Relaxed surfaces of Y4GaSe3 (I4/mmm)

Miller indices refer to the conventional cell with roughly a = 5.8 Å, c = 23.3 Å. A slab's termination, or an adsorbate's site, needn't be the most stable one. Unless it was free, the lattice is the bulk crystal's, which may come from another functional.

A (001) slab (2 Ga, 6 Se and 8 Y atoms), relaxed in r2SCAN with the first 8 atoms held:
16
Lattice="5.7983 0 0 0 5.7983 0 0 0 24.0343" pbc="T T F"
Y 2.899 2.899 10.494
Y 0 0 10.648
Se 2.899 0 10.571
Se 0 2.899 10.571
Ga 0 0 13.492
Y 2.899 0 13.476
Y 0 2.899 13.476
Se 2.899 2.899 13.47
Se 0 0 7.647
Ga 2.899 2.899 7.567
Y 2.899 0 7.759
Y 0 2.899 7.759
Y 0 0 16.226
Y 2.899 2.899 16.218
Se 2.899 0 16.589
Se 0 2.899 16.589

A (001) slab (2 Ga, 6 Se and 8 Y atoms), relaxed in r2SCAN with the first 8 atoms held:
16
Lattice="5.7983 0 0 0 5.7983 0 0 0 24.105" pbc="T T F"
Se 0 0 10.626
Y 2.899 0 10.632
Y 0 2.899 10.632
Ga 2.899 2.899 10.648
Y 0 0 13.54
Se 2.899 0 13.54
Se 0 2.899 13.54
Y 2.899 2.899 13.54
Se 2.899 0 7.524
Se 0 2.899 7.524
Y 0 0 7.903
Y 2.899 2.899 7.916
Y 2.899 0 16.353
Y 0 2.899 16.353
Se 0 0 16.5
Ga 2.899 2.899 16.495

A (101) slab (4 Ga, 12 Se and 16 Y atoms), relaxed in r2SCAN with the first 12 atoms held:
32
Lattice="5.7983 0 0 -2.8992 11.9824 0 0 0 25.8507" pbc="T T F"
Se 0 10.579 11.168
Y 2.899 10.579 11.168
Ga 0 1.403 11.868
Y 2.899 1.419 11.872
Y 0 4.163 12.556
Se 2.899 4.238 12.575
Se 0 7.05 13.276
Y 2.899 7.056 13.278
Y 0 9.878 13.981
Se 2.899 9.878 13.981
Y 0 0.717 14.685
Se 2.899 0.724 14.686
Se 0 8.694 7.48
Y 2.899 8.718 7.877
Se 2.899 11.457 8.199
Y 0 11.346 8.553
Se 2.899 2.235 8.842
Y 0 2.134 9.249
Se 0 4.949 9.652
Y 2.899 4.951 9.897
Ga 2.899 7.748 10.437
Y 0 7.767 10.359
Se 0 3.567 15.392
Y 2.899 3.618 15.459
Y 0 6.439 15.997
Ga 2.899 6.385 16.18
Y 2.899 9.196 16.708
Se 0 9.167 16.847
Y 2.899 0.015 17.396
Ga 2.899 11.931 17.518
Y 0 2.652 18.019
Se 2.899 2.752 18.279
